Relaxed point defects in Al2GeO5 (P-1)

Each is one defect in a periodic cell, named by the atoms that it adds and removes. Nearby atoms may have rearranged, and its site needn't be the most stable one. Unless it was free, the lattice is the bulk crystal's, which may come from another functional.

One interstitial F atom (Al24FGe12O60, charge -1), loosely relaxed in r2SCAN:
97
Lattice="5.3351 5.3478 -6.2911 -5.3379 5.4161 -6.3254 4.2356 7.4408 6.2963" pbc="T T T"
O 0.463 9.155 -9.789
Al -1.077 10.203 -9.457
O -0.156 11.498 -8.507
Al 0.616 8.371 -8.038
O -1.179 9.078 -7.881
O 1.984 13.337 -7.894
Ge 3.603 7.132 -7.752
Ge -1.758 7.168 -7.71
Ge 1.469 11.453 -7.731
O 1.578 9.669 -7.268
O 0.045 7.238 -6.62
O 3.267 11.529 -6.648
Al -0.023 5.383 -6.299
Al -2.157 9.622 -6.302
Al 3.178 9.643 -6.331
O -2.382 7.768 -6.07
O 3.166 7.74 -6.026
O 0.882 12.059 -6.009
O 4.094 16.339 -5.984
O 4.767 9.622 -5.366
O 1.592 5.305 -5.348
O -3.747 5.354 -5.348
O -0.582 9.594 -5.282
O 2.603 13.9 -5.332
Ge 4.874 7.838 -4.946
Ge 2.764 12.129 -4.913
Ge -0.364 7.845 -4.759
O 4.352 5.903 -4.737
O -0.939 5.985 -4.696
O 2.221 10.274 -4.749
O 5.412 14.508 -4.701
Al 2.588 6.576 -4.593
Al -2.86 6.702 -4.578
Al 0.386 10.926 -4.561
Al 5.708 10.905 -4.554
O 1.407 7.881 -4.451
Al 3.573 15.183 -4.548
O 3.329 3.492 -4.092
O 6.412 7.747 -4.099
O 4.373 12.075 -4.125
O -1.957 8.035 -3.67
O 0.464 3.757 -3.509
O 3.688 8.05 -3.493
O 6.843 12.312 -3.49
O 1.511 12.365 -3.516
Al 7.359 9.043 -3.155
Al 2.11 9.061 -3.191
Al -0.035 13.383 -3.186
Al -1.105 4.799 -3.15
Al 5.288 13.358 -3.146
F -0.004 7.982 -2.85
O -2.651 5.842 -2.846
O 2.7 5.844 -2.829
O 5.872 10.121 -2.816
O 0.599 10.216 -2.793
O 3.739 14.395 -2.819
O 0.892 14.681 -2.264
O -2.315 10.403 -2.24
O 3.026 10.378 -2.218
O 6.203 14.641 -2.174
O -0.209 5.918 -2.042
Al 0.661 2.988 -1.77
Al -1.431 7.339 -1.845
Al 3.842 7.256 -1.776
Al 1.671 11.54 -1.795
Al 7.017 11.514 -1.771
O -1.195 3.633 -1.606
O 2.03 7.933 -1.575
O 5.186 12.211 -1.577
O -0.152 12.253 -1.589
Ge 1.452 6.036 -1.41
Ge 4.617 10.33 -1.42
Ge -0.718 10.364 -1.416
O 1.611 4.274 -0.977
O 4.77 8.563 -0.976
O 2.616 12.828 -0.982
O 7.969 12.809 -0.985
O -0.664 8.642 -0.804
O 0.162 1.843 -0.343
O 3.31 6.103 -0.317
O 1.159 10.42 -0.317
O 6.496 10.385 -0.323
Al 6.367 8.508 -0.01
Al 1.024 8.555 0.002
Al -1.103 12.85 -0.03
O 0.919 6.688 0.309
O 4.092 10.938 0.301
O 2.632 8.498 0.958
Ge 2.767 6.725 1.398
Ge 0.623 11.035 1.405
Ge 5.966 10.981 1.407
O 5.392 9.106 1.547
O 2.174 4.858 1.56
Al 3.582 9.796 1.739
O 4.371 6.667 2.193
O 2.235 10.957 2.173
O 3.747 8.992 3.453

One interstitial F atom (Al24FGe12O60, charge +1), loosely relaxed in r2SCAN:
97
Lattice="5.3351 5.3478 -6.2911 -5.3379 5.4161 -6.3254 4.2356 7.4408 6.2963" pbc="T T T"
O -1.85 8.905 -10.411
O 0.557 9.147 -9.785
Al -0.991 10.21 -9.442
O -0.127 11.508 -8.517
Al 0.66 8.331 -8.07
O -1.162 9.046 -7.899
O 2.034 13.307 -7.911
Ge -1.747 7.171 -7.758
Ge 3.604 7.129 -7.725
Ge 1.464 11.382 -7.718
O 1.588 9.626 -7.269
O 0.111 7.201 -6.643
O 3.287 11.483 -6.622
Al 1.085 13.843 -6.423
Al -2.121 9.646 -6.316
Al 3.172 9.599 -6.285
Al 4.245 18.158 -6.304
O 3.083 7.728 -5.974
O -2.273 7.764 -6.022
O 0.906 12.009 -6.028
O 4.096 16.285 -6.01
O -3.726 5.329 -5.352
O 1.611 5.426 -5.386
O -0.545 9.581 -5.349
O 4.778 9.568 -5.327
O 2.609 13.865 -5.335
Ge -0.412 7.809 -4.918
Ge 4.929 7.805 -4.886
Ge 2.763 12.083 -4.885
O -0.968 5.929 -4.745
O 4.37 5.899 -4.72
O 2.195 10.205 -4.747
O 5.446 14.476 -4.741
Al -2.794 6.64 -4.568
Al 0.377 10.89 -4.556
Al 5.733 10.871 -4.575
Al 3.661 15.117 -4.574
Al 2.568 6.679 -4.496
O 6.531 7.735 -4.108
O 1.179 7.769 -4.104
O 4.385 12.041 -4.127
O -1.675 8.035 -3.525
O 3.655 8.016 -3.503
O 1.485 12.307 -3.513
O 6.862 12.301 -3.525
Al -3.206 9.098 -3.21
Al 2.08 9.065 -3.165
Al 5.319 13.327 -3.164
O 0.59 4.163 -3.126
Al -1.139 4.845 -3.088
Al -0.082 13.301 -3.102
O -2.65 5.844 -2.833
O 2.741 5.819 -2.799
O 0.549 10.111 -2.813
O 5.917 10.1 -2.831
O 3.777 14.382 -2.84
O 3.005 10.373 -2.295
O 0.876 14.669 -2.252
O -2.297 10.387 -2.24
O 6.242 14.616 -2.21
O -0.18 6.138 -2.148
Al 7.044 11.501 -1.865
Al 3.843 7.237 -1.76
Al -1.506 7.299 -1.763
Al 1.682 11.521 -1.784
Al 0.666 2.984 -1.646
O 2.018 7.927 -1.588
O -0.141 12.216 -1.571
O 5.231 12.177 -1.598
O -1.208 3.655 -1.54
Ge 4.59 10.309 -1.519
Ge 1.456 6.036 -1.42
Ge -0.707 10.333 -1.435
O -0.562 8.579 -0.964
O 4.811 8.558 -1.028
O 2.616 12.843 -1.029
O 7.975 12.78 -0.985
O 1.61 4.29 -0.881
O 0.134 1.82 -0.306
O 3.351 6.106 -0.313
O 6.579 10.322 -0.34
O 1.185 10.399 -0.322
Al 1.048 8.518 -0.03
Al 4.177 12.762 -0.048
O 4.007 10.887 0.125
O 0.932 6.654 0.299
O 2.651 8.454 0.922
Ge 6.404 11.243 1.144
Ge 2.789 6.691 1.391
F 5.332 8.661 1.411
Ge 0.693 11.017 1.409
O 2.228 4.827 1.571
Al 3.565 9.785 1.585
O 5.091 10.626 2.195
O 2.327 10.963 2.172
O 4.347 6.589 2.255
O 3.791 9.055 3.453

One interstitial F atom (Al24FGe12O60, charge +3), loosely relaxed in r2SCAN:
97
Lattice="5.3351 5.3478 -6.2911 -5.3379 5.4161 -6.3254 4.2356 7.4408 6.2963" pbc="T T T"
O -1.863 8.887 -10.38
O 0.553 9.143 -9.783
Al -0.988 10.215 -9.433
O -0.127 11.514 -8.511
Al 0.659 8.33 -8.06
O -1.165 9.05 -7.9
O 2.03 13.309 -7.906
Ge -1.752 7.173 -7.763
Ge 3.59 7.118 -7.713
Ge 1.46 11.391 -7.712
O 1.591 9.631 -7.259
O 0.108 7.208 -6.636
O 3.29 11.481 -6.622
Al 1.083 13.843 -6.409
Al -2.101 9.637 -6.333
Al 3.181 9.6 -6.283
Al 4.24 18.143 -6.3
O 3.09 7.735 -5.973
O -2.285 7.76 -6.034
O 0.909 12.011 -6.015
O 4.057 16.279 -6.016
O 1.621 5.454 -5.401
O -3.727 5.311 -5.35
O -0.54 9.578 -5.349
O 4.795 9.558 -5.345
O 2.606 13.865 -5.331
Ge -0.406 7.806 -4.908
Ge 4.927 7.793 -4.883
Ge 2.765 12.084 -4.881
O -0.963 5.921 -4.736
O 4.358 5.885 -4.716
O 2.21 10.208 -4.733
O 5.443 14.474 -4.738
Al -2.794 6.633 -4.577
Al 0.382 10.883 -4.551
Al 5.726 10.873 -4.581
Al 3.665 15.112 -4.566
Al 2.567 6.697 -4.49
O -1.899 3.513 -4.11
O 6.527 7.718 -4.109
O 1.178 7.773 -4.09
O 4.381 12.033 -4.121
O -1.679 8.027 -3.53
O 3.663 8.026 -3.496
O 1.488 12.306 -3.506
O 6.858 12.294 -3.539
O 0.664 4.187 -3.162
Al -3.216 9.078 -3.218
Al 5.314 13.321 -3.165
Al -1.164 4.84 -3.069
Al 2.077 9.063 -3.148
Al -0.074 13.294 -3.103
O -2.66 5.841 -2.829
O 2.74 5.83 -2.793
O 0.551 10.116 -2.804
O 5.922 10.092 -2.844
O 3.776 14.375 -2.831
O -2.291 10.385 -2.275
O 3.01 10.378 -2.262
O 0.876 14.681 -2.278
O -0.184 6.125 -2.154
O 6.237 14.611 -2.208
Al 7.051 11.5 -1.896
Al 3.852 7.246 -1.754
Al -1.517 7.3 -1.767
Al 1.671 11.525 -1.769
Al 0.639 2.932 -1.632
O -1.186 3.647 -1.551
O 2.016 7.937 -1.583
O -0.145 12.216 -1.57
O 5.226 12.163 -1.589
Ge 4.617 10.303 -1.526
Ge 1.457 6.073 -1.425
Ge -0.713 10.335 -1.429
O -0.568 8.577 -0.967
O 4.812 8.564 -1.006
O 2.617 12.841 -1.02
O 7.968 12.77 -0.988
O 1.588 4.283 -0.922
O 6.574 10.324 -0.364
O 0.127 1.797 -0.299
O 3.339 6.098 -0.322
O 1.172 10.4 -0.313
Al 1.041 8.521 -0.023
Al 4.184 12.783 -0.046
O 3.999 10.877 0.153
O 0.922 6.65 0.289
O 2.645 8.442 0.919
Ge 6.515 11.309 1.079
Ge 2.783 6.683 1.381
Ge 0.703 11.005 1.426
O 2.215 4.813 1.538
F 5.328 8.703 1.45
Al 3.548 9.741 1.624
O 5.068 10.751 2.112
O 4.346 6.588 2.249
O 3.811 9.074 3.45

One interstitial F atom (Al24FGe12O60, atomic moments summing to 0.9 μB), loosely relaxed in r2SCAN:
97
Lattice="5.3351 5.3478 -6.2911 -5.3379 5.4161 -6.3254 4.2356 7.4408 6.2963" pbc="T T T"
Al -0.003 10.746 -12.596
O 0.44 9.134 -9.813
Al -1.08 10.209 -9.458
O -0.178 11.545 -8.529
O 1.988 7.217 -8.438
Al 0.65 8.391 -8.022
O -1.14 9.092 -7.855
O 2.018 13.404 -7.875
O 1.881 9.875 -7.807
Ge 1.419 11.642 -7.783
Ge -1.727 7.141 -7.703
Ge 3.625 7.143 -7.7
O -0.04 7.12 -6.658
O 3.341 11.555 -6.608
F 1.194 8.904 -6.337
Al 3.231 9.668 -6.319
O -2.318 7.803 -6.004
O 3.18 7.75 -5.955
O 0.897 12.055 -6.034
O 4.095 16.315 -5.998
O 1.576 5.336 -5.33
O -3.749 5.351 -5.325
O 4.803 9.609 -5.321
O 2.63 13.896 -5.33
O -0.674 9.653 -5.233
Ge 4.919 7.827 -4.898
Ge -0.421 7.857 -4.911
Ge 2.803 12.133 -4.881
O 4.366 5.922 -4.71
O -0.991 5.957 -4.731
O 2.245 10.281 -4.742
O 5.416 14.497 -4.72
Al -2.807 6.676 -4.59
Al 2.546 6.62 -4.531
Al 0.383 10.933 -4.55
Al 5.729 10.908 -4.526
Al 3.582 15.195 -4.531
O -2 3.534 -4.082
O 3.33 3.499 -4.075
O 1.182 7.778 -4.107
O 6.519 7.764 -4.078
O 4.395 12.07 -4.085
O 0.479 3.779 -3.493
O 3.655 8.049 -3.492
O -1.672 8.084 -3.498
O 1.503 12.34 -3.522
O 6.857 12.328 -3.471
Al -1.051 4.841 -3.164
Al 2.113 9.09 -3.17
Al -0.026 13.392 -3.164
Al 5.303 13.368 -3.128
O 2.71 5.846 -2.8
O -2.584 5.965 -2.85
O 0.577 10.146 -2.817
O 5.906 10.117 -2.797
O 3.743 14.386 -2.822
O -0.139 6.131 -2.2
O -2.3 10.439 -2.229
O 3.033 10.379 -2.211
O 0.911 14.687 -2.223
Al 0.673 2.992 -1.754
Al -1.462 7.311 -1.774
Al 3.812 7.282 -1.761
Al 1.668 11.525 -1.791
Al 7.022 11.527 -1.748
O -1.121 3.683 -1.57
O 2.007 7.959 -1.574
O -0.143 12.241 -1.59
O 5.191 12.201 -1.56
Ge 1.459 6.072 -1.403
Ge 4.634 10.328 -1.423
Ge -0.705 10.371 -1.428
O 1.602 4.302 -0.973
O -0.55 8.609 -0.979
O 4.786 8.563 -0.966
O 2.583 12.801 -0.984
O 7.977 12.819 -0.957
O 0.174 1.844 -0.312
O 3.304 6.137 -0.311
O 1.164 10.421 -0.315
O 6.508 10.401 -0.295
Al 3.171 4.256 0.013
Al 6.366 8.548 0.043
Al 1.043 8.559 -0.002
Al 4.18 12.763 0.003
O 0.911 6.692 0.313
O 4.093 10.92 0.313
O 2.64 8.513 0.972
Ge 2.776 6.746 1.42
Ge 0.635 11.025 1.41
Ge 5.975 11.014 1.421
O 2.186 4.873 1.572
O 5.407 9.119 1.582
Al 3.585 9.806 1.767
O 4.385 6.695 2.196
Al 2.126 3.737 3.127
O 3.764 9.018 3.49

One interstitial F atom (Al24FGe12O60, charge +2, atomic moments summing to 0.9 μB), loosely relaxed in r2SCAN:
97
Lattice="5.3351 5.3478 -6.2911 -5.3379 5.4161 -6.3254 4.2356 7.4408 6.2963" pbc="T T T"
O 0.487 9.139 -9.814
Al -1.081 10.208 -9.43
Al 2.12 14.481 -9.45
O -0.139 11.509 -8.521
Al 0.622 8.387 -8.043
O -1.166 9.075 -7.884
O 2.02 13.328 -7.88
Ge 3.537 7.218 -7.795
Ge -1.75 7.188 -7.715
Ge 1.455 11.442 -7.702
O 1.603 9.667 -7.279
O -4.345 6.511 -6.555
O 0.128 7.244 -6.619
O 3.311 11.501 -6.609
Al 3.188 9.647 -6.292
Al -2.135 9.691 -6.312
Al 1.05 13.927 -6.322
O -2.255 7.811 -5.986
O 3.131 7.752 -5.999
O 0.912 12.055 -5.989
O 4.101 16.241 -5.97
O 1.617 5.341 -5.367
O -0.541 9.636 -5.34
O 4.782 9.599 -5.305
O 2.623 13.87 -5.329
F -3.519 5.209 -5.107
Ge -0.377 7.881 -4.904
Ge 2.769 12.103 -4.884
O 4.43 5.969 -4.757
O -0.958 5.98 -4.731
Ge 4.899 7.887 -4.737
O 2.214 10.226 -4.724
O 5.386 14.405 -4.716
Al 2.526 6.625 -4.549
Al -2.7 6.73 -4.476
Al 0.391 10.932 -4.54
Al 5.741 10.905 -4.537
Al 3.534 15.149 -4.514
O -1.952 3.478 -4.062
O 3.351 3.534 -4.115
O 6.544 7.732 -4.084
O 1.217 7.801 -4.114
O 4.368 12.03 -4.097
O 0.485 3.834 -3.553
O -1.659 8.083 -3.503
O 1.509 12.329 -3.481
O 6.843 12.301 -3.487
O 3.659 8.056 -3.439
Al -1.065 4.853 -3.171
Al -0.009 13.396 -3.182
Al 2.11 9.099 -3.142
Al 5.26 13.308 -3.132
O -2.602 5.881 -2.802
O 2.734 5.856 -2.832
O 0.563 10.124 -2.801
O 5.898 10.095 -2.808
O 3.733 14.39 -2.807
O 0.92 14.744 -2.287
O -0.144 6.13 -2.207
O -2.303 10.43 -2.208
O 3.022 10.384 -2.179
O 6.183 14.664 -2.24
Al 0.715 3.125 -1.914
Al -1.499 7.274 -1.757
Al 7.003 11.52 -1.784
Al 3.856 7.253 -1.716
Al 1.691 11.542 -1.748
O -1.166 3.7 -1.585
O 2.019 7.946 -1.567
O -0.156 12.175 -1.568
O 5.185 12.21 -1.576
Ge 1.461 6.09 -1.433
Ge -0.703 10.296 -1.442
Ge 4.634 10.324 -1.421
O 1.637 4.339 -1.01
O -0.546 8.562 -0.97
O 4.792 8.566 -0.957
O 7.936 12.88 -1.007
O 2.591 12.865 -0.944
O 0.266 2.24 -0.302
O 3.343 6.138 -0.294
O 1.166 10.401 -0.26
O 6.529 10.396 -0.32
Al 1.056 8.503 -0.016
Al 9.319 12.553 0.041
Al 4.227 12.815 -0.009
O 0.929 6.663 0.306
O 4.115 10.942 0.302
O 2.638 8.501 0.988
Ge 2.791 6.73 1.425
Ge 5.987 11.016 1.369
Ge 0.685 10.792 1.514
O 2.223 4.848 1.578
O 5.414 9.129 1.568
Al 3.627 9.79 1.726
O 4.386 6.685 2.229
O 3.808 9.063 3.536
